Relaxed surfaces of ScGeTe3 (P21/m)

Miller indices refer to the conventional cell with roughly a = 7.4 Å, b = 4.0 Å, c = 10.6 Å, beta = 94.0°. A slab's termination, or an adsorbate's site, needn't be the most stable one. Unless it was free, the lattice is the bulk crystal's, which may come from another functional.

A (001) slab (4 Ge, 4 Sc and 12 Te atoms), relaxed in r2SCAN+rVV10:
20
Lattice="3.9522 0 0 0 7.3137 0 0 0 32.1252" pbc="T T F"
Te 0.988 3.185 7.441
Te 2.964 6.972 7.431
Ge 2.964 4.585 8.682
Sc 0.988 0.796 9.205
Te 0.988 5.699 10.838
Te 2.964 2.016 11.002
Sc 2.964 6.918 12.621
Ge 0.988 3.128 13.145
Te 0.988 0.744 14.4
Te 2.964 4.516 14.397
Te 0.988 2.797 17.728
Te 2.964 6.57 17.726
Ge 2.964 4.185 18.981
Sc 0.988 0.396 19.504
Te 0.988 5.298 21.123
Te 2.964 1.615 21.288
Sc 2.964 6.518 22.92
Ge 0.988 2.728 23.443
Te 0.988 0.341 24.694
Te 2.964 4.129 24.684
